Relaxed surfaces of AlSb (P63mc)

Miller indices refer to the conventional cell with roughly a = 4.4 Å, c = 21.4 Å. A slab's termination, or an adsorbate's site, needn't be the most stable one. Unless it was free, the lattice is the bulk crystal's, which may come from another functional.

A (11-20) slab (30 Al and 30 Sb atoms), relaxed in r2SCAN:
60
Lattice="7.5564 0 0 0 21.4395 0 0 0 23.0054" pbc="T T F"
Sb 7.509 2.65 6.944
Sb 2.364 6.319 6.883
Sb 4.824 9.844 6.88
Sb 0.048 13.369 6.944
Sb 5.192 17.038 6.883
Sb 2.733 20.563 6.88
Al 0.491 0.197 7.72
Al 2.2 3.81 7.66
Al 4.653 7.341 7.688
Al 7.066 10.917 7.72
Al 5.357 14.53 7.66
Al 2.904 18.06 7.688
Al 6.393 3.459 9.243
Al 1.301 7.065 9.24
Al 3.805 10.63 9.239
Al 1.163 14.179 9.243
Al 6.255 17.784 9.24
Al 3.752 21.35 9.239
Sb 3.852 2.604 9.326
Sb 6.337 6.148 9.326
Sb 1.26 9.748 9.322
Sb 3.704 13.323 9.326
Sb 1.219 16.867 9.326
Sb 6.297 20.467 9.322
Sb 0.03 2.62 11.503
Al 2.563 3.515 11.503
Sb 2.505 6.202 11.503
Al 5.05 7.058 11.503
Sb 4.994 9.747 11.503
Al 7.531 10.639 11.503
Sb 7.527 13.339 11.503
Al 4.994 14.235 11.503
Sb 5.052 16.921 11.503
Al 2.507 17.778 11.503
Sb 2.562 20.467 11.503
Al 0.026 21.359 11.503
Sb 3.852 2.604 13.679
Sb 6.337 6.148 13.68
Sb 1.26 9.748 13.683
Sb 3.704 13.323 13.679
Sb 1.219 16.867 13.68
Sb 6.297 20.467 13.683
Al 6.393 3.459 13.762
Al 1.301 7.065 13.765
Al 3.805 10.63 13.766
Al 1.163 14.179 13.762
Al 6.255 17.784 13.765
Al 3.752 21.35 13.766
Al 0.491 0.197 15.285
Al 2.2 3.81 15.346
Al 4.653 7.341 15.318
Al 7.066 10.917 15.285
Al 5.357 14.53 15.346
Al 2.904 18.06 15.318
Sb 7.509 2.65 16.062
Sb 2.364 6.319 16.123
Sb 4.824 9.844 16.125
Sb 0.048 13.369 16.062
Sb 5.192 17.038 16.123
Sb 2.733 20.563 16.125

A (10-10) slab (36 Al and 36 Sb atoms), relaxed in r2SCAN with the first 24 atoms held:
72
Lattice="8.7254 0 0 0 21.4395 0 0 0 24.3552" pbc="T T F"
Al 2.181 7.146 10.918
Al 6.544 7.146 10.918
Sb 2.181 9.818 10.918
Sb 6.544 9.818 10.918
Al 2.181 14.3 10.918
Al 6.544 14.3 10.918
Sb 2.181 16.972 10.918
Sb 6.544 16.972 10.918
Al 0 -0.002 12.178
Al 4.363 -0.002 12.178
Sb 0 2.684 12.178
Sb 4.363 2.684 12.178
Al 0 10.718 12.178
Al 4.363 10.718 12.178
Sb 0 13.404 12.178
Sb 4.363 13.404 12.178
Al 2.181 3.58 13.437
Al 6.544 3.58 13.437
Sb 2.181 6.253 13.437
Sb 6.544 6.253 13.437
Al 2.181 17.865 13.437
Al 6.544 17.865 13.437
Sb 2.181 20.538 13.437
Sb 6.544 20.538 13.437
Sb 0.044 10.034 6.851
Sb 4.319 10.034 6.851
Sb 5.074 17.121 6.992
Sb 8.014 17.121 6.992
Al 5.24 7.826 7.823
Al 7.848 7.826 7.823
Al 4.481 14.694 7.764
Al 8.607 14.694 7.764
Sb 2.181 2.836 8.17
Sb 6.544 2.823 8.155
Al 6.544 10.543 8.285
Al 2.181 10.62 8.332
Sb 2.181 13.461 8.331
Sb 6.544 13.231 8.444
Al 2.181 0.409 8.985
Al 6.544 0.398 8.973
Al 4.373 3.485 9.587
Al 8.715 3.485 9.587
Al 4.416 17.761 9.564
Al 8.672 17.761 9.564
Sb 0.002 20.484 9.63
Sb 4.361 20.484 9.63
Sb 0.023 6.195 9.696
Sb 4.339 6.195 9.696
Sb 0.002 9.765 14.725
Sb 4.361 9.765 14.725
Sb 0.023 16.915 14.659
Sb 4.339 16.915 14.659
Al 4.416 7.042 14.791
Al 8.672 7.042 14.791
Al 4.373 14.205 14.768
Al 8.715 14.205 14.768
Al 2.181 11.129 15.37
Al 6.544 11.118 15.382
Sb 6.544 2.511 15.912
Sb 2.181 2.741 16.024
Al 2.181 21.34 16.023
Al 6.544 21.262 16.07
Sb 6.544 13.542 16.2
Sb 2.181 13.556 16.186
Al 5.24 18.545 16.533
Al 7.848 18.545 16.533
Al 4.481 3.975 16.591
Al 8.607 3.975 16.591
Sb 5.074 6.401 17.363
Sb 8.014 6.401 17.363
Sb 0.044 20.754 17.504
Sb 4.319 20.754 17.504

A (11-21) slab (30 Al and 30 Sb atoms), relaxed in r2SCAN with the first 24 atoms held:
60
Lattice="7.5564 0 0 3.7782 21.5502 0 0 0 24.8602" pbc="T T F"
Sb 6.297 5.558 10.395
Al 1.259 6.447 10.486
Sb 8.816 9.106 10.756
Al 3.778 10.001 10.847
Sb 3.778 12.673 11.119
Al 8.816 13.564 11.21
Sb 8.816 16.223 11.48
Al 6.297 17.111 11.571
Sb 6.297 19.77 11.841
Al 3.778 20.665 11.932
Sb 7.556 1.788 12.204
Al 2.519 2.678 12.295
Sb 2.519 5.337 12.565
Al 5.038 6.226 12.656
Sb 5.038 8.885 12.926
Al 7.556 9.78 13.017
Sb 7.556 12.452 13.289
Al 5.038 13.343 13.38
Sb 5.038 16.002 13.65
Al 10.075 16.891 13.741
Sb 10.075 19.549 14.011
Al 7.556 20.444 14.102
Sb 3.778 1.567 14.374
Al 6.297 2.458 14.465
Sb 8.838 16.39 7.047
Sb 6.501 20.341 7.251
Sb 7.49 2.273 7.687
Al 6.805 17.762 7.788
Sb 2.312 5.95 8.054
Al 4.251 21.29 8.211
Sb 4.797 9.496 8.402
Al 2.168 3.361 8.533
Sb 7.765 12.969 8.772
Al 4.602 6.922 8.906
Al 7.053 10.481 9.328
Sb 4.966 16.523 9.292
Al 9.91 17.272 9.255
Al 5.475 13.95 9.518
Sb 10.054 19.954 9.678
Al 7.513 20.866 9.671
Al 6.369 2.873 10.042
Sb 3.833 1.99 10.055
Sb 6.307 5.142 14.747
Al 1.318 5.909 14.9
Sb 8.879 8.573 15.022
Al 3.782 9.59 15.134
Sb 3.552 12.265 15.355
Al 6.722 17.041 15.418
Al 8.583 13.316 15.615
Al 4.262 20.606 15.695
Sb 9.001 15.919 16.054
Al 2.148 2.612 16.162
Al 4.502 6.203 16.357
Sb 6.522 19.478 16.401
Sb 7.427 1.423 16.689
Al 7.351 9.605 16.841
Sb 2.321 5.035 17.239
Al 5.2 11.431 17.176
Sb 4.938 8.674 17.495
Sb 7.652 11.999 17.844

A (21-30) slab (48 Al and 48 Sb atoms), relaxed in r2SCAN:
96
Lattice="11.5426 0 0 0 21.4395 0 0 0 25.7042" pbc="T T F"
Sb 11.474 2.689 6.988
Sb 2.35 6.332 7.32
Sb 2.754 20.61 7.405
Al 0.434 0.303 7.847
Sb 4.793 9.819 7.792
Sb 5.174 17.028 7.865
Al 2.022 3.856 8.063
Al 2.832 18.137 8.233
Sb 7.386 2.775 8.299
Sb 7.5 13.326 8.39
Al 4.443 7.313 8.536
Sb 9.817 6.277 8.735
Al 5.188 14.524 8.677
Al 9.873 3.628 8.983
Sb 9.91 20.537 9.033
Al 7.57 0.372 9.148
Al 6.83 10.849 9.058
Sb 0.702 9.843 9.187
Al 0.721 7.157 9.361
Sb 0.85 16.918 9.509
Al 10.017 18.013 9.655
Al 3.184 10.447 9.864
Al 3.283 21.389 9.937
Sb 3.35 2.633 10.012
Sb 3.315 13.207 9.986
Al 0.986 14.355 10.088
Al 5.871 3.477 10.381
Al 5.721 17.791 10.393
Sb 5.831 6.157 10.474
Sb 5.754 20.474 10.508
Al 8.366 7.01 10.803
Al 8.156 14.128 10.85
Sb 8.292 9.704 10.937
Sb 8.157 16.824 11.006
Al 10.835 10.552 11.288
Sb 10.724 2.645 11.385
Sb 10.624 13.26 11.462
Al 10.744 21.401 11.533
Sb 1.634 6.211 11.79
Al 1.658 3.536 11.893
Sb 1.687 20.484 11.914
Al 1.662 17.812 12.02
Al 4.116 7.05 12.326
Sb 4.116 9.731 12.313
Al 4.109 14.22 12.4
Sb 4.15 16.908 12.392
Sb 6.6 2.605 12.832
Al 6.6 10.627 12.794
Sb 6.591 13.325 12.872
Al 6.592 21.347 12.91
Al 9.083 3.5 13.305
Sb 9.042 6.188 13.313
Al 9.075 17.77 13.378
Sb 9.076 20.451 13.391
Al 11.529 7.092 13.685
Sb 11.504 9.764 13.791
Al 11.533 14.256 13.812
Sb 0.015 16.93 13.914
Sb 2.567 2.54 14.243
Al 2.447 10.681 14.172
Sb 2.468 13.365 14.319
Al 2.356 21.271 14.416
Sb 5.035 6.104 14.698
Sb 4.899 20.424 14.767
Al 5.035 3.408 14.855
Al 4.825 17.73 14.901
Sb 7.437 9.754 15.196
Sb 7.361 16.876 15.231
Al 7.471 7.071 15.311
Al 7.321 14.197 15.323
Al 0.663 3.636 15.616
Sb 9.877 2.487 15.719
Sb 9.842 13.352 15.692
Al 9.908 10.669 15.767
Al 10.007 21.167 15.84
Al 3.174 7.293 16.05
Sb 0.798 6.198 16.195
Al 0.928 17.876 16.344
Sb 0.946 20.563 16.517
Al 6.361 0.129 16.646
Al 5.621 11.092 16.556
Sb 3.282 9.817 16.671
Al 3.318 14.347 16.721
Al 8.004 3.804 17.027
Sb 3.374 16.996 16.969
Al 8.748 18.032 17.168
Sb 5.691 2.607 17.314
Sb 5.806 13.494 17.406
Al 10.359 7.417 17.472
Al 11.169 14.575 17.641
Sb 8.017 6.309 17.84
Al 1.215 11.023 17.857
Sb 8.398 20.539 17.913
Sb 10.438 9.89 18.299
Sb 10.841 17.052 18.385
Sb 1.718 13.409 18.716
